Relaxed structures from a DFT study of B on C's site next to interstitial F in SiC (P63mc)

They can include metastable forms and reference structures, such as a clean host or a free molecule. Learned potentials proposed many of the starting structures, and made any amorphous part.

A periodic cell (BC199FSi200), relaxed in HSE06:
401
Lattice="15.3642 0 0 -7.6821 13.3058 0 0 0 20.1129" pbc="T T T"
Si 3.07 0.005 0.003
Si 6.148 0.005 0.003
Si 9.224 0.004 0.004
Si 12.291 0.002 -0.001
Si 15.358 0.004 0.004
Si -1.538 2.662 0
Si 1.533 2.666 0.002
Si 4.609 2.666 -0.002
Si 7.685 2.666 0.002
Si 10.756 2.662 0
Si 0 5.322 0
Si 9.218 5.322 0
Si 12.291 5.32 0.003
Si -1.536 7.982 0.002
Si 10.754 7.982 0.002
Si -3.073 10.646 0.003
Si 0.003 10.646 0.002
Si 9.215 10.646 0.002
C 3.071 0.004 1.887
C 6.147 0.004 1.887
C 9.222 0.003 1.887
C 12.291 0.001 1.885
C 15.36 0.003 1.887
C -1.537 2.662 1.886
C 1.534 2.666 1.885
C 4.609 2.667 1.881
C 7.684 2.666 1.885
C 10.755 2.662 1.886
C -3.073 5.321 1.888
C 0.001 5.322 1.885
C 3.073 5.324 1.883
C 6.145 5.324 1.883
C 9.217 5.322 1.885
C -1.535 7.983 1.887
C 1.539 7.982 1.88
C 4.609 7.984 1.882
C 7.679 7.982 1.88
C 10.753 7.983 1.887
C -3.073 10.646 1.886
C 0.003 10.645 1.886
C 3.076 10.646 1.882
C 6.142 10.646 1.882
C 9.215 10.645 1.886
Si -0.001 1.777 2.514
Si 3.072 1.783 2.505
Si 6.146 1.783 2.505
Si 9.219 1.777 2.514
Si 12.291 1.775 2.514
Si -1.536 4.436 2.514
Si 1.537 4.438 2.514
Si 4.609 4.439 2.511
Si 7.681 4.438 2.513
Si 10.754 4.436 2.514
Si -3.073 7.095 2.509
Si 0.004 7.095 2.508
Si 3.074 7.096 2.51
Si 6.144 7.096 2.51
Si 9.214 7.095 2.508
Si -4.61 9.758 2.507
Si -1.536 9.758 2.507
Si 1.543 9.755 2.503
Si 4.609 9.757 2.511
Si 7.675 9.755 2.503
Si -6.15 12.422 2.506
Si -3.073 12.421 2.506
Si 0.004 12.422 2.506
Si 3.074 12.419 2.513
Si 6.144 12.419 2.513
C -0.001 1.776 4.405
C 3.072 1.787 4.39
C 6.146 1.787 4.39
C 9.219 1.776 4.405
C 12.291 1.775 4.406
C -1.536 4.436 4.406
C 1.537 4.438 4.405
C 4.609 4.439 4.403
C 7.681 4.438 4.405
C 10.754 4.436 4.406
C -3.073 7.095 4.399
C 0.006 7.094 4.397
C 3.075 7.095 4.402
C 6.143 7.095 4.402
C 9.212 7.094 4.397
C -4.611 9.757 4.399
C -1.535 9.757 4.399
C 1.548 9.752 4.388
C 4.609 9.756 4.402
C 7.671 9.752 4.388
C -6.15 12.421 4.393
C -3.073 12.421 4.398
C 0.004 12.421 4.393
C 3.074 12.419 4.405
C 6.144 12.419 4.405
Si -0.002 0.002 5.022
Si 3.069 0.017 4.993
Si 6.149 0.017 4.993
Si 9.22 0.002 5.022
Si 12.291 0.001 5.027
Si -1.537 2.662 5.028
Si 1.535 2.665 5.023
Si 4.609 2.667 5.019
Si 7.683 2.665 5.023
Si 10.755 2.662 5.028
Si -3.073 5.321 5.025
Si 0.001 5.322 5.025
Si 3.073 5.323 5.026
Si 6.145 5.323 5.026
Si 9.217 5.322 5.025
Si -1.53 7.977 5.005
Si 1.541 7.982 5.019
Si 4.609 7.983 5.024
Si 7.677 7.982 5.019
Si 10.748 7.977 5.005
Si -3.073 10.645 5.008
Si 0.017 10.64 4.991
Si 3.076 10.643 5.021
Si 6.142 10.643 5.021
Si 9.201 10.64 4.991
C -0.001 0.001 6.909
C 3.066 0.029 6.864
C 6.152 0.029 6.863
C 9.219 0.001 6.909
C 12.291 0.001 6.913
C -1.537 2.662 6.913
C 1.535 2.666 6.91
C 4.609 2.664 6.907
C 7.683 2.666 6.91
C 10.755 2.662 6.913
C -3.073 5.322 6.912
C 0.001 5.322 6.911
C 3.073 5.322 6.912
C 6.145 5.322 6.912
C 9.217 5.322 6.911
C -1.524 7.972 6.886
C 1.54 7.981 6.906
C 4.609 7.982 6.911
C 7.678 7.981 6.906
C 10.742 7.972 6.886
C -3.073 10.649 6.923
C 0.031 10.633 6.86
C 3.078 10.643 6.907
C 6.14 10.643 6.907
C 9.187 10.633 6.86
Si -4.683 11.57 7.429
Si -1.463 11.571 7.429
Si 1.532 0.895 7.536
Si 4.609 0.889 7.522
Si 7.686 0.895 7.536
Si 10.755 0.888 7.543
Si 13.827 0.888 7.543
Si -0.001 3.549 7.542
Si 3.073 3.549 7.541
Si 6.145 3.549 7.541
Si 9.219 3.549 7.542
Si 12.291 3.548 7.544
Si -1.533 6.203 7.54
Si 1.538 6.208 7.541
Si 4.609 6.209 7.542
Si 7.68 6.208 7.541
Si 10.751 6.203 7.54
Si -3.073 8.812 7.473
Si 0.006 8.869 7.525
Si 3.075 8.87 7.54
Si 6.143 8.87 7.54
Si 9.212 8.869 7.525
Si 1.547 11.532 7.532
Si 4.609 11.532 7.54
Si 7.671 11.532 7.532
C -4.684 11.563 9.272
C -1.462 11.563 9.271
C 1.539 0.887 9.433
C 4.609 0.879 9.419
C 7.679 0.887 9.433
C 10.753 0.886 9.434
C 13.829 0.886 9.434
C -0.001 3.548 9.432
C 3.074 3.545 9.433
C 6.144 3.545 9.433
C 9.219 3.548 9.432
C 12.291 3.55 9.435
C -1.537 6.215 9.433
C 1.537 6.208 9.432
C 4.609 6.208 9.433
C 7.681 6.208 9.432
C 10.755 6.215 9.433
C -3.073 8.845 9.369
C 0.002 8.87 9.419
C 3.073 8.869 9.431
C 6.145 8.869 9.431
C 9.216 8.87 9.419
Si -3.073 10.671 9.402
C 1.541 11.529 9.426
C 4.609 11.532 9.43
C 7.677 11.529 9.426
Si 0.001 10.641 10.035
Si 9.217 10.641 10.035
Si -4.604 13.298 10.047
Si -1.542 13.298 10.047
Si 12.291 -0.001 10.056
Si -1.537 2.661 10.057
Si 1.536 2.661 10.057
Si 4.609 2.656 10.056
Si 7.682 2.661 10.057
Si 10.755 2.661 10.057
Si -3.073 5.326 10.059
Si 0 5.321 10.057
Si 3.073 5.32 10.056
Si 6.145 5.32 10.056
Si 9.217 5.321 10.057
Si -1.527 7.991 10.058
Si 1.539 7.982 10.054
Si 4.609 7.982 10.055
Si 7.679 7.982 10.054
Si 10.745 7.991 10.058
Si 3.075 10.644 10.054
Si 6.143 10.644 10.054
Si -7.68 13.303 10.057
Si 1.533 13.303 10.057
F -3.071 11.092 10.975
C 12.291 -0.001 11.942
C 1.534 2.661 11.942
C 4.609 2.657 11.944
C 7.684 2.661 11.942
C 10.755 2.659 11.942
C 13.828 2.659 11.942
C -3.073 5.322 11.945
C 0.006 5.309 11.941
C 3.073 5.319 11.942
C 6.145 5.319 11.942
C 9.212 5.309 11.941
C -1.516 7.956 11.944
C 1.539 7.98 11.941
C 4.609 7.982 11.941
C 7.679 7.98 11.941
C 10.734 7.956 11.944
C 0.018 10.641 11.931
C 3.081 10.644 11.939
C 6.137 10.644 11.939
C 9.2 10.641 11.931
C -7.678 13.301 11.944
C 1.531 13.301 11.944
C 3.079 0.001 11.953
C 6.139 0.001 11.953
B -3.073 10.642 12.373
Si 0 1.77 12.571
Si 3.065 1.773 12.571
Si 6.153 1.773 12.571
Si 9.218 1.77 12.571
Si 12.291 1.772 12.57
Si -1.536 4.433 12.571
Si 1.538 4.43 12.572
Si 4.609 4.432 12.571
Si 7.68 4.43 12.572
Si 10.754 4.433 12.571
Si -3.073 7.101 12.578
Si 0.007 7.077 12.57
Si 3.074 7.094 12.57
Si 6.144 7.094 12.57
Si 9.211 7.077 12.57
Si 1.547 9.76 12.564
Si 4.609 9.757 12.57
Si 7.671 9.76 12.564
Si -6.135 12.412 12.581
Si -0.012 12.412 12.581
Si 3.071 12.418 12.57
Si 6.147 12.418 12.57
Si -4.694 9.702 12.671
Si -1.453 9.702 12.672
Si -3.073 12.518 12.785
C -0.001 1.774 14.464
C 3.066 1.782 14.469
C 6.152 1.782 14.469
C 9.219 1.774 14.464
C 12.291 1.774 14.463
C -1.537 4.435 14.464
C 1.535 4.437 14.464
C 4.609 4.436 14.463
C 7.683 4.437 14.464
C 10.755 4.435 14.464
C -3.073 7.102 14.475
C 0 7.093 14.466
C 3.073 7.097 14.462
C 6.145 7.097 14.462
C 9.218 7.093 14.466
C 1.538 9.761 14.462
C 4.609 9.758 14.463
C 7.68 9.761 14.462
C -6.138 12.418 14.48
C -0.008 12.418 14.48
C 3.072 12.419 14.463
C 6.146 12.419 14.463
C -4.639 9.741 14.555
C -1.507 9.741 14.555
C -3.073 12.492 14.631
Si 0.001 0 15.088
Si 3.055 0.029 15.146
Si 6.163 0.029 15.146
Si 9.217 0 15.088
Si 12.291 0.001 15.083
Si -1.537 2.661 15.084
Si 1.532 2.666 15.087
Si 4.609 2.663 15.086
Si 7.686 2.666 15.087
Si 10.755 2.661 15.084
Si -3.073 5.324 15.087
Si -0.001 5.322 15.086
Si 3.072 5.323 15.083
Si 6.146 5.323 15.083
Si 9.219 5.322 15.086
Si -1.531 7.973 15.119
Si 1.535 7.985 15.083
Si 4.609 7.984 15.082
Si 7.683 7.985 15.083
Si 10.749 7.973 15.119
Si 0.013 10.646 15.119
Si 3.074 10.646 15.084
Si 6.144 10.646 15.084
Si 9.205 10.646 15.119
Si -3.073 10.657 15.12
C 3.056 0.013 17.017
C 6.162 0.013 17.017
C 9.222 0.003 16.977
C 12.291 0.001 16.97
C 15.36 0.003 16.977
C -1.538 2.662 16.971
C 1.533 2.664 16.975
C 4.609 2.662 16.974
C 7.685 2.664 16.975
C 10.756 2.662 16.971
C -3.073 5.321 16.975
C -0.001 5.322 16.973
C 3.072 5.323 16.97
C 6.146 5.323 16.97
C 9.219 5.322 16.973
C -1.536 7.974 16.998
C 1.536 7.985 16.971
C 4.609 7.984 16.969
C 7.682 7.985 16.971
C 10.754 7.974 16.998
C -3.073 10.646 17.005
C 3.073 10.647 16.971
C 6.145 10.647 16.971
C 0.009 10.651 16.998
C 9.209 10.651 16.998
Si 1.524 0.895 17.62
Si 4.609 0.893 17.617
Si 7.694 0.895 17.62
Si 10.757 0.889 17.6
Si 13.825 0.889 17.6
Si 3.071 3.55 17.599
Si 6.147 3.55 17.599
Si 12.291 3.548 17.6
Si -0.002 3.55 17.6
Si 9.22 3.55 17.6
Si -1.537 6.204 17.611
Si 1.536 6.21 17.598
Si 4.609 6.21 17.597
Si 7.682 6.21 17.598
Si 10.755 6.204 17.611
Si -3.073 8.868 17.617
Si 0.001 8.871 17.609
Si 3.073 8.872 17.597
Si 6.145 8.872 17.597
Si 9.217 8.871 17.609
Si -4.614 11.535 17.619
Si -1.532 11.535 17.619
Si 1.542 11.537 17.61
Si 4.609 11.533 17.597
Si 7.676 11.537 17.61
C 1.528 0.893 19.506
C 4.609 0.892 19.503
C 7.69 0.893 19.506
C 10.757 0.89 19.492
C 13.825 0.89 19.492
C -0.002 3.55 19.492
C 3.071 3.55 19.491
C 6.147 3.55 19.491
C 9.22 3.55 19.492
C 12.291 3.548 19.492
C -1.537 6.206 19.5
C 1.536 6.21 19.49
C 4.609 6.21 19.489
C 7.682 6.21 19.49
C 10.755 6.206 19.5
C -3.073 8.869 19.504
C 0.001 8.871 19.498
C 3.073 8.872 19.489
C 6.145 8.872 19.489
C 9.217 8.871 19.498
C -4.612 11.534 19.506
C -1.535 11.534 19.506
C 1.54 11.536 19.499
C 4.609 11.534 19.489
C 7.678 11.536 19.499
Si 3.072 5.324 20.11
Si 6.146 5.324 20.11
Si 1.538 7.983 20.109
Si 4.609 7.984 20.109
Si 7.68 7.983 20.109
Si 3.076 10.647 20.111
Si 6.142 10.647 20.111

A periodic cell (BC199FSi200, charge +2), relaxed in DD-r2SCAN (15.1% exact exchange):
401
Lattice="15.3472 0 0 -7.6736 13.2911 0 0 0 20.0951" pbc="T T T"
Si 3.065 0 -0.001
Si 1.535 2.66 -0.001
Si 4.599 2.661 0.003
Si 7.674 2.689 0.011
Si 0 5.316 -0.002
Si 3.068 5.316 -0.001
Si 6.137 5.321 -0.001
Si 9.21 5.325 0.002
Si -4.603 7.974 0
Si 7.679 7.972 0
Si -6.134 10.63 0
Si -3.076 10.627 0.002
Si -1.561 13.276 0.011
F 2.231 12.889 1.406
C 0.027 0.006 1.878
C 3.044 0.006 1.882
C 6.044 0.011 1.889
C -1.536 2.658 1.883
C 1.53 2.663 1.883
C 4.588 2.668 1.886
C 7.616 2.735 1.889
C 10.762 2.681 1.879
C -3.062 5.325 1.881
C -0.001 5.317 1.882
C 3.062 5.318 1.883
C 6.121 5.336 1.882
C 9.207 5.321 1.887
C 4.612 7.948 1.878
C -4.603 7.974 1.884
C -1.539 7.964 1.881
C 1.535 7.976 1.883
C 7.677 7.972 1.885
C -6.135 10.632 1.885
C -3.074 10.632 1.887
C -0.01 10.605 1.879
C 3.117 10.561 1.877
C 6.154 10.624 1.885
C 4.69 13.286 1.877
B 8.847 0.209 2.071
Si 0.004 1.778 2.515
Si 3.056 1.777 2.517
Si 6.108 1.79 2.53
Si 12.288 1.78 2.528
Si -1.533 4.434 2.514
Si 1.531 4.433 2.514
Si 4.594 4.439 2.517
Si 7.644 4.484 2.523
Si 10.759 4.459 2.515
Si -3.07 7.089 2.516
Si -0.002 7.085 2.514
Si 3.067 7.082 2.515
Si 6.142 7.087 2.517
Si 9.212 7.093 2.517
Si -4.606 9.742 2.517
Si -1.552 9.719 2.515
Si 1.533 9.734 2.528
Si 4.651 9.681 2.517
Si 7.689 9.738 2.516
Si -6.136 12.403 2.517
Si -3.131 12.404 2.523
Si 6.219 12.398 2.517
Si 9.179 2.008 2.589
Si 3.431 12.196 2.591
Si -0.219 12.313 2.589
C -0.004 1.773 4.404
C 3.063 1.774 4.406
C 6.133 1.776 4.415
C 12.271 1.779 4.409
C -1.537 4.433 4.403
C 1.531 4.433 4.403
C 4.599 4.435 4.406
C 7.664 4.445 4.409
C 10.743 4.438 4.404
C -3.072 7.09 4.404
C -0.003 7.09 4.403
C 3.067 7.091 4.404
C 6.136 7.093 4.405
C 9.207 7.092 4.405
C -4.608 9.746 4.405
C -1.541 9.743 4.404
C 1.526 9.749 4.409
C 4.605 9.745 4.404
C 7.674 9.747 4.404
C -6.144 12.405 4.405
C -3.087 12.406 4.409
C 3.063 12.409 4.366
C 6.141 12.405 4.404
C 9.198 1.817 4.455
C -0.043 12.391 4.455
Si 0.004 0.005 5.033
Si 3.057 0.004 5.035
Si 9.179 0.017 5.013
Si 12.293 0.019 5.036
Si -1.531 2.666 5.03
Si 1.531 2.662 5.029
Si 4.593 2.665 5.033
Si -3.068 5.322 5.03
Si -0.002 5.318 5.028
Si 3.064 5.318 5.029
Si 6.129 5.325 5.035
Si 9.205 5.325 5.031
Si -4.606 7.976 5.029
Si -1.539 7.971 5.03
Si 1.53 7.968 5.03
Si 4.602 7.969 5.033
Si 7.673 7.976 5.03
Si -6.14 10.633 5.03
Si -3.078 10.632 5.031
Si 3.061 10.61 5.036
Si 6.145 10.63 5.033
Si 6.105 0.008 5.054
Si 7.65 2.684 5.054
Si 10.75 2.681 5.054
Si -0.016 10.616 5.054
C 3.064 0.003 6.914
C 6.127 0.005 6.925
C 9.207 0.001 6.893
C 12.272 0 6.906
C 15.344 0.002 6.911
C 1.531 2.661 6.91
C 4.598 2.662 6.914
C 7.664 2.666 6.925
C 10.744 2.665 6.923
C 13.809 2.66 6.91
C -3.071 5.318 6.911
C -0.003 5.318 6.909
C 3.066 5.319 6.91
C 6.133 5.32 6.914
C 9.206 5.319 6.911
C -4.606 7.976 6.91
C -1.537 7.975 6.911
C 1.531 7.976 6.91
C 4.601 7.977 6.911
C 7.672 7.976 6.91
C -6.141 10.634 6.91
C -3.073 10.634 6.911
C -0.005 10.629 6.923
C 3.067 10.638 6.906
C 6.137 10.634 6.91
Si 1.531 0.89 7.543
Si 7.667 0.89 7.541
Si 10.739 0.89 7.539
Si 13.812 0.89 7.54
Si -0.001 3.547 7.54
Si 3.064 3.548 7.542
Si 12.279 3.55 7.547
Si 9.204 3.551 7.547
Si -1.537 6.204 7.54
Si 1.532 6.203 7.54
Si 4.599 6.204 7.543
Si 7.67 6.205 7.541
Si 10.741 6.205 7.541
Si -3.072 8.861 7.541
Si -0.004 8.857 7.547
Si 3.066 8.859 7.54
Si 6.138 8.86 7.54
Si 9.207 8.862 7.54
Si -4.608 11.521 7.541
Si -1.542 11.519 7.547
Si 1.529 11.521 7.539
Si 4.605 11.519 7.539
Si 7.674 11.52 7.54
Si 4.594 0.892 7.55
Si 6.129 3.55 7.55
C 1.532 0.888 9.429
C 4.601 0.889 9.435
C 7.673 0.886 9.429
C 10.74 0.886 9.427
C 13.809 0.887 9.427
C -0.002 3.545 9.428
C 3.067 3.546 9.43
C 6.135 3.546 9.435
C 9.206 3.546 9.432
C 12.277 3.546 9.432
C -1.536 6.203 9.428
C 1.533 6.204 9.428
C 4.601 6.204 9.429
C 7.671 6.204 9.429
C 10.742 6.204 9.428
C -3.071 8.862 9.428
C -0.002 8.861 9.432
C 3.067 8.864 9.427
C 6.138 8.861 9.427
C 9.207 8.862 9.427
C -4.606 11.521 9.429
C -1.537 11.52 9.432
C 1.533 11.522 9.427
C 4.603 11.52 9.425
C 7.673 11.52 9.427
Si -0.001 0.001 10.047
Si 9.207 0.001 10.049
Si 12.276 0 10.048
Si -1.535 2.66 10.049
Si 1.533 2.66 10.049
Si 10.741 2.66 10.049
Si -3.07 5.319 10.049
Si -0.002 5.317 10.048
Si 3.067 5.318 10.049
Si 9.206 5.32 10.049
Si -4.606 7.976 10.048
Si -1.537 7.974 10.049
Si 1.533 7.974 10.049
Si 4.603 7.975 10.047
Si 7.673 7.976 10.048
Si -6.14 10.633 10.048
Si -3.073 10.633 10.049
Si -0.003 10.634 10.049
Si 3.068 10.635 10.048
Si 6.139 10.633 10.045
Si 3.066 0.001 10.051
Si 6.136 0.001 10.051
Si 4.6 2.661 10.053
Si 7.672 2.66 10.051
Si 6.137 5.319 10.051
C 0.001 0.001 11.93
C 3.069 0 11.934
C 6.14 0 11.937
C 9.208 0 11.936
C 12.276 -0.001 11.933
C -1.534 2.659 11.931
C 1.534 2.659 11.933
C 4.603 2.659 11.936
C 7.674 2.657 11.937
C 10.741 2.658 11.935
C -3.069 5.318 11.931
C 0 5.317 11.931
C 3.069 5.317 11.933
C 6.138 5.317 11.934
C 9.207 5.318 11.931
C -4.605 7.975 11.932
C -1.536 7.974 11.931
C 1.535 7.974 11.931
C 4.604 7.974 11.93
C 7.673 7.975 11.931
C -6.139 10.633 11.931
C -3.071 10.633 11.931
C 0 10.635 11.935
C 3.07 10.635 11.933
C 6.14 10.632 11.927
Si 0.001 1.772 12.557
Si 3.068 1.773 12.56
Si 6.136 1.774 12.559
Si 9.208 1.77 12.56
Si 12.28 1.774 12.554
Si -1.534 4.432 12.557
Si 1.534 4.431 12.559
Si 4.603 4.432 12.56
Si 7.673 4.433 12.557
Si 10.743 4.435 12.554
Si -3.071 7.089 12.558
Si -0.001 7.088 12.557
Si 3.07 7.088 12.557
Si 6.14 7.089 12.557
Si 9.208 7.09 12.558
Si -4.605 9.746 12.558
Si -1.539 9.745 12.554
Si 1.535 9.744 12.554
Si 4.608 9.745 12.551
Si 7.675 9.746 12.556
Si -6.139 12.404 12.557
Si -3.072 12.404 12.557
Si 0.001 12.407 12.56
Si 3.068 12.406 12.558
Si 6.143 12.403 12.551
C 0.002 1.771 14.448
C 12.281 1.773 14.444
C -1.534 4.431 14.448
C 1.535 4.43 14.449
C 7.675 4.431 14.449
C 10.744 4.436 14.442
C -3.07 7.089 14.448
C 0 7.088 14.448
C 3.071 7.088 14.448
C 6.142 7.087 14.448
C 9.209 7.089 14.449
C -4.604 9.746 14.449
C -1.539 9.744 14.442
C 1.536 9.744 14.444
C 4.612 9.743 14.441
C 7.677 9.745 14.448
C -6.136 12.403 14.448
C -3.069 12.403 14.449
C 6.146 12.401 14.441
C 3.07 1.772 14.451
C 6.138 1.773 14.451
C 9.21 1.768 14.466
C 4.605 4.43 14.451
C 0.004 12.406 14.466
C 3.069 12.405 14.463
Si 10.751 2.671 15.049
Si -0.007 10.62 15.049
Si 3.079 10.619 15.047
Si 4.621 13.29 15.047
Si 0.006 -0.001 15.063
Si 3.069 0 15.066
Si 6.131 0.001 15.059
Si 9.211 -0.001 15.072
Si -1.53 2.66 15.063
Si 1.535 2.659 15.067
Si 4.601 2.66 15.068
Si 7.669 2.665 15.059
Si -3.067 5.319 15.065
Si 0.001 5.316 15.067
Si 3.069 5.316 15.067
Si 6.139 5.317 15.066
Si 9.21 5.32 15.065
Si -4.604 7.974 15.068
Si -1.536 7.972 15.065
Si 1.535 7.969 15.063
Si 4.608 7.97 15.063
Si 7.676 7.974 15.067
Si -6.137 10.632 15.067
Si -3.071 10.63 15.065
Si 6.145 10.629 15.061
C 10.752 2.681 16.931
C 4.611 7.968 16.95
C -0.015 10.614 16.931
C 3.089 10.612 16.929
C 6.145 10.629 16.95
C -7.664 13.288 16.95
C 4.632 13.284 16.929
C -1.531 2.66 16.951
C 1.536 2.658 16.953
C 4.604 2.659 16.955
C 7.671 2.67 16.951
C -3.067 5.32 16.952
C 0.001 5.316 16.953
C 3.07 5.315 16.953
C 6.141 5.317 16.953
C 9.21 5.317 16.953
C -4.603 7.974 16.954
C -1.537 7.971 16.952
C 1.536 7.971 16.951
C 7.677 7.973 16.954
C -6.136 10.631 16.954
C -3.069 10.631 16.953
C -4.604 13.289 16.953
C -1.546 13.287 16.951
C 1.542 13.287 17.058
Si 7.61 0.923 17.544
Si 10.832 0.935 17.516
Si 1.537 11.417 17.516
Si 1.539 0.888 17.578
Si 4.59 0.89 17.583
Si 13.836 0.89 17.571
Si 0.004 3.546 17.58
Si 3.067 3.546 17.581
Si 6.128 3.555 17.583
Si 9.212 3.554 17.577
Si 12.291 3.557 17.577
Si -1.533 6.201 17.579
Si 1.535 6.198 17.58
Si 4.605 6.198 17.578
Si 7.675 6.204 17.582
Si 10.745 6.205 17.581
Si -0.005 8.843 17.577
Si 3.078 8.838 17.571
Si -3.07 8.858 17.581
Si 6.144 8.856 17.578
Si 9.211 8.859 17.582
Si -4.604 11.518 17.582
Si -1.541 11.511 17.577
Si 4.618 11.511 17.565
Si 7.681 11.517 17.578
Si 1.56 13.276 19.347
C 10.798 0.909 19.406
C 1.543 11.46 19.406
C 1.54 0.889 19.468
C 4.605 0.888 19.473
C 7.664 0.892 19.492
C 13.828 0.887 19.465
C 0 3.545 19.472
C 3.069 3.545 19.473
C 6.138 3.543 19.473
C 9.21 3.544 19.472
C 12.28 3.545 19.47
C -1.533 6.202 19.47
C 1.534 6.202 19.472
C 4.604 6.197 19.468
C 7.674 6.2 19.474
C 10.744 6.202 19.473
C 3.076 8.847 19.465
C -3.068 8.86 19.473
C 0 8.859 19.47
C 6.142 8.856 19.472
C 9.21 8.86 19.474
C -4.602 11.52 19.474
C -1.533 11.518 19.472
C 4.613 11.514 19.464
C 7.679 11.518 19.472
Si 0.016 -0.001 20.088
Si -1.53 2.662 20.093
Si 10.745 2.673 20.087
Si -3.066 5.321 20.093
Si -1.537 7.97 20.093
Si 1.534 7.969 20.093
Si 4.613 7.961 20.088
Si -0.012 10.624 20.087
Si 3.098 10.604 20.069
Si 6.155 10.624 20.091
Si 4.643 13.281 20.069
